Relaxed crystal structures

CuBe2AlS4 (Pmn21), relaxed in r2SCAN:
{"group": "Pmn2_1", "cell": {"a": 7.13, "b": 6.216, "c": 5.91}, "sites": [["Cu", "2a", 0, 0.1614, 0.5], ["Al", "2a", 0, 0.8285, -0.0095], ["Be", "4b", 0.2504, 0.3404, -0.009], ["S", "2a", 0, 0.1769, 0.8831], ["S", "2a", 0, 0.8125, 0.3739], ["S", "4b", 0.2501, 0.3469, 0.3516]]}

LiCuBeAl2S5 (P21), relaxed in r2SCAN:
{"group": "P2_1", "cell": {"a": 7.4, "b": 6.057, "c": 16.144, "beta": 96.69}, "sites": [["Be", "2a", 0.0138, 0.5, 0.061], ["Be", "2a", 0.5165, 0.4996, 0.0626], ["Cu", "2a", 0.2833, 0.0137, 0.1249], ["Cu", "2a", 0.8231, 0.5071, 0.2545], ["Al", "2a", 0.7791, 0.0015, 0.1224], ["Al", "2a", 0.3197, 0.5055, 0.2584], ["Al", "2a", 0.589, 0.005, 0.3236], ["Al", "2a", 0.1201, 0.5052, 0.4671], ["Li", "2a", 0.0886, 0.0043, 0.3327], ["Li", "2a", 0.6094, 0.5013, 0.4605], ["S", "2a", 0.0136, 0.861, 0.0602], ["S", "2a", 0.5163, 0.8599, 0.0579], ["S", "2a", 0.7817, 0.3799, 0.1189], ["S", "2a", 0.2781, 0.3931, 0.1234], ["S", "2a", 0.8168, 0.8845, 0.2551], ["S", "2a", 0.3254, 0.8769, 0.2598], ["S", "2a", 0.5847, 0.3759, 0.3203], ["S", "2a", 0.0931, 0.3958, 0.3314], ["S", "2a", 0.622, 0.8919, 0.4577], ["S", "2a", 0.1129, 0.8747, 0.4719]]}

Li3Cu2Al5S10 (P21), relaxed in r2SCAN:
{"group": "P2_1", "cell": {"a": 7.644, "b": 6.187, "c": 16.289, "beta": 96.08}, "sites": [["Li", "2a", 0.7721, 0.5, 0.0646], ["Li", "2a", 0.3341, -0.0002, 0.3321], ["Li", "2a", 0.8667, 0.4988, 0.4635], ["Cu", "2a", 0.0377, 0.0066, 0.1347], ["Cu", "2a", 0.5663, 0.5052, 0.2661], ["Al", "2a", 0.2772, 0.501, 0.0704], ["Al", "2a", 0.5397, 0.0009, 0.1307], ["Al", "2a", 0.0693, 0.5002, 0.2667], ["Al", "2a", 0.8307, 0.0004, 0.3285], ["Al", "2a", 0.367, 0.5027, 0.4691], ["S", "2a", 0.77, 0.8937, 0.0631], ["S", "2a", 0.278, 0.8671, 0.0754], ["S", "2a", 0.5296, 0.3668, 0.1331], ["S", "2a", 0.0498, 0.3783, 0.1351], ["S", "2a", 0.5775, 0.877, 0.2617], ["S", "2a", 0.058, 0.8662, 0.2675], ["S", "2a", 0.8353, 0.3665, 0.3236], ["S", "2a", 0.3283, 0.3926, 0.3356], ["S", "2a", 0.8562, 0.8902, 0.4614], ["S", "2a", 0.3782, 0.867, 0.4721]]}

Li3Cu2Al5S10 (I-42d), relaxed in r2SCAN:
{"group": "I-42d", "cell": {"a": 5.415, "c": 51.947}, "sites": [["Li", "4a", 0, 0, 0], ["Li", "8c", 0, 0, 0.1994], ["Cu", "8c", 0, 0, 0.3997], ["Al", "4b", 0, 0, 0.5], ["Al", "8c", 0, 0, 0.1005], ["Al", "8c", 0, 0, 0.3007], ["S", "8d", 0.2405, 0.25, 0.125], ["S", "16e", 0.2726, 0.2493, 0.0253], ["S", "16e", 0.2544, 0.7662, 0.0761]]}

Li3Cu2Al5S10 (Pna21), relaxed in r2SCAN:
{"group": "Pna2_1", "cell": {"a": 6.46, "b": 38.473, "c": 6.177}, "sites": [["Cu", "4a", 0.4101, 0.0246, 0.5096], ["Cu", "4a", 0.91, 0.0737, 0.505], ["Li", "4a", 0.0827, 0.1224, 0.0007], ["Li", "4a", 0.5822, 0.1738, -0.0016], ["Li", "4a", 0.4161, 0.2241, 0.4955], ["Al", "4a", 0.0777, 0.0234, 0.0024], ["Al", "4a", 0.5784, 0.0715, 0.001], ["Al", "4a", 0.4243, 0.1216, 0.5041], ["Al", "4a", 0.9232, 0.1722, 0.5018], ["Al", "4a", 0.0729, 0.2245, 0.0012], ["S", "4a", 0.4092, 0.0238, 0.8818], ["S", "4a", 0.0763, 0.0248, 0.3707], ["S", "4a", 0.907, 0.0705, 0.8782], ["S", "4a", 0.5749, 0.0732, 0.3698], ["S", "4a", 0.0895, 0.1234, 0.3936], ["S", "4a", 0.4329, 0.12, 0.869], ["S", "4a", 0.5908, 0.1699, 0.3907], ["S", "4a", 0.9339, 0.1756, 0.8665], ["S", "4a", 0.4052, 0.2273, 0.8902], ["S", "4a", 0.0621, 0.2213, 0.3662]]}
